Relaxed point defects in YMo15C8 (P1)

Each is one defect in a periodic cell, named by the atoms that it adds and removes. Nearby atoms may have rearranged, and its site needn't be the most stable one. Unless it was free, the lattice is the bulk crystal's, which may come from another functional.

Mo in place of one Y atom (C16Mo31Y), relaxed in r2SCAN:
48
Lattice="4.6605 -5.2483 -6.0684 4.7157 5.1737 -6.0898 4.7821 5.1982 6.0167" pbc="T T T"
C 10.547 1.622 -9.166
C 8.167 -0.963 -7.562
Mo 7.001 0.787 -7.575
Mo 9.433 2.521 -7.584
Mo 11.691 3.326 -6.181
Mo 6.974 -1.858 -6.11
Mo 4.686 -0.019 -6.067
C 8.221 1.65 -6.088
Mo 7.071 3.342 -6.066
Mo 9.447 5.137 -6.112
C 5.849 -0.938 -4.566
Mo 9.407 2.541 -4.551
C 10.626 4.253 -4.59
Mo 11.774 6.008 -4.577
Mo 4.567 -2.588 -4.468
Mo 7.07 0.767 -4.544
Mo 4.682 2.535 -4.484
Mo 7.182 5.934 -4.483
C 5.983 4.195 -4.423
Mo 7.037 -1.852 -3.118
Mo 4.654 -0.058 -3.064
Mo 9.331 -0.047 -3.134
C 10.579 1.662 -3.062
Mo 11.825 3.369 -3.127
Mo 9.401 5.143 -3.081
C 10.62 6.863 -3.097
Mo 2.315 -1.789 -2.996
C 5.867 1.641 -3.034
Mo 7.108 3.324 -3.017
Mo 4.737 5.142 -2.99
C 8.136 -0.979 -1.614
Mo 2.419 0.849 -1.563
Mo 9.411 7.716 -1.594
C 3.512 -0.933 -1.479
Mo 7.018 0.801 -1.514
Mo 4.724 2.578 -1.492
Mo 9.46 2.613 -1.524
C 8.252 4.308 -1.515
Mo 7.064 6.011 -1.527
Y 0.087 0.007 -0.008
C 3.52 1.682 0.002
C 8.172 1.782 -0.039
Mo 7.03 3.446 -0.05
Mo 4.734 5.169 -0.02
C 8.284 6.903 -0.034
Mo 4.707 2.594 1.505
C 5.917 4.306 1.523
Mo 7.109 6.026 1.496
